Relaxed point defects in Ru4MgAl7 (C2)

Each is one defect in a periodic cell, named by the atoms that it adds and removes. Nearby atoms may have rearranged, and its site needn't be the most stable one. Unless it was free, the lattice is the bulk crystal's, which may come from another functional.

One Mg vacancy (Al28Mg3Ru16), relaxed in r2SCAN:
47
Lattice="-0.0199 -8.0053 -4.7047 0.0199 -8.0053 4.7047 -8.907 0 4.6374" pbc="T T T"
Al -0.027 -6.522 -2.565
Al -0.023 -9.357 -2.324
Ru -2.255 -6.009 -1.283
Al -2.258 -11.368 -1.199
Al -2.217 -8.598 -1.194
Al 0 -10.774 0
Mg -4.46 -9.377 -0.029
Ru 0 -8.107 0
Al -4.436 -6.614 -0.037
Mg 0 -5.462 0
Ru -4.471 -4.047 -0.044
Al 0 -2.621 0
Ru 0 -0.037 0
Al -2.253 -15.412 1.122
Al -2.072 -12.687 1.06
Al -6.721 -8.618 1.138
Al -2.26 -4.598 1.138
Al -6.685 -11.406 1.156
Ru -2.179 -10.04 1.202
Al -2.172 -7.379 1.162
Ru -6.636 -5.997 1.17
Ru -2.199 -2 1.213
Ru -4.454 -15.964 2.319
Al -4.454 -13.339 2.319
Al -4.454 -10.631 2.319
Ru -4.454 -7.967 2.319
Al -4.454 -5.382 2.319
Ru -8.886 -3.95 2.318
Ru -0.021 -3.95 2.32
Al -4.454 -2.634 2.319
Ru -6.728 -10.04 3.435
Ru -6.708 -2 3.424
Al -6.654 -15.412 3.516
Al -2.222 -11.406 3.482
Al -2.186 -8.618 3.499
Al -6.735 -7.379 3.475
Ru -2.271 -5.997 3.467
Al -6.647 -4.598 3.499
Al -6.835 -12.687 3.577
Mg -4.447 -9.377 4.667
Al -4.471 -6.614 4.674
Ru -4.436 -4.047 4.682
Al -6.649 -11.368 5.836
Al -6.69 -8.598 5.832
Ru -6.652 -6.009 5.92
Al -8.884 -9.357 6.962
Al -8.88 -6.522 7.203

One Ru vacancy (Al28Mg4Ru15), relaxed in r2SCAN:
47
Lattice="-0.0199 -8.0053 -4.7047 0.0199 -8.0053 4.7047 -8.907 0 4.6374" pbc="T T T"
Ru -0.01 -11.954 -2.352
Al -0.01 -9.353 -2.352
Al -0.01 -6.714 -2.352
Al -2.235 -11.399 -1.17
Al -2.231 -8.614 -1.218
Ru -2.269 -5.982 -1.237
Al -0.039 -10.541 -0.092
Ru -8.918 -8.025 -0.056
Mg -0.011 -13.347 0.039
Mg -4.463 -9.381 -0.034
Ru -0.009 -8.025 -0.012
Al -4.463 -6.658 -0.034
Ru -4.463 -4.05 -0.034
Al -2.234 -15.349 1.136
Al -6.692 -11.399 1.103
Al -2.22 -4.61 1.141
Al -2.349 -12.62 1.194
Ru -2.157 -10.06 1.195
Al -6.696 -8.614 1.151
Al -2.23 -7.37 1.151
Ru -6.658 -5.982 1.17
Ru -2.179 -2.007 1.165
Ru -4.458 -15.985 2.316
Al -4.501 -13.407 2.344
Al -4.465 -10.655 2.32
Ru -4.449 -7.98 2.321
Al -4.406 -5.401 2.294
Al -4.443 -2.65 2.318
Al 0.01 -9.4 2.352
Al 0.01 -6.629 2.352
Al -6.558 -4.614 3.443
Ru -6.75 -2.055 3.442
Al -6.677 -15.375 3.487
Al -6.687 -12.615 3.496
Al -2.234 -11.396 3.509
Ru -6.728 -10.013 3.472
Al -2.193 -8.644 3.502
Al -6.673 -7.344 3.502
Ru -2.236 -6.003 3.495
Mg -8.896 -5.342 4.599
Mg -4.444 -9.371 4.671
Al -4.444 -6.63 4.671
Ru -4.444 -4.037 4.671
Al -8.868 -2.536 4.73
Al -6.653 -11.396 5.833
Al -6.694 -8.644 5.84
Ru -6.651 -6.003 5.847

One Al vacancy (Al27Mg4Ru16), relaxed in r2SCAN:
47
Lattice="-0.0199 -8.0053 -4.7047 0.0199 -8.0053 4.7047 -8.907 0 4.6374" pbc="T T T"
Ru -0.024 -11.986 -2.351
Al -0.029 -9.391 -2.397
Ru -4.391 -7.963 -2.322
Al -2.224 -11.398 -1.174
Al -2.204 -8.618 -1.193
Ru -2.268 -5.999 -1.241
Mg 0 -13.389 0.005
Mg -4.45 -9.385 0.017
Ru -0.059 -8.05 -0.028
Al -4.518 -6.618 -0.049
Ru -4.473 -4.023 -0.023
Al -0.018 -2.6 -0.041
Al -2.203 -15.383 1.137
Al -6.675 -11.399 1.093
Al -6.727 -8.543 1.122
Al -2.238 -12.619 1.176
Ru -2.175 -10.022 1.228
Al -2.252 -7.388 1.157
Ru -6.653 -5.97 1.203
Al -2.244 -4.615 1.159
Ru -2.215 -2.001 1.189
Al -4.443 -13.376 2.322
Al -8.883 -6.648 2.296
Al -0.001 -6.625 2.326
Al -4.434 -5.394 2.308
Al -4.425 -10.626 2.381
Ru -4.484 -7.973 2.359
Al -4.438 -2.66 2.361
Al -6.684 -15.518 3.303
Ru -6.739 -10.062 3.291
Al -6.664 -12.656 3.485
Al -2.212 -11.406 3.533
Al -2.234 -8.675 3.523
Ru -2.246 -6.028 3.457
Al -6.623 -4.646 3.453
Ru -6.687 -2.059 3.503
Al -6.7 -7.459 3.638
Al -8.901 -10.609 4.599
Mg -8.888 -5.367 4.628
Al -4.423 -6.591 4.682
Ru -4.414 -4.051 4.665
Mg -4.71 -9.297 4.804
Al -6.674 -11.31 5.814
Ru -6.616 -6.001 5.882
Al -8.757 -9.327 6.901
Ru -8.88 -11.942 6.979
Ru -8.877 -8.053 9.298
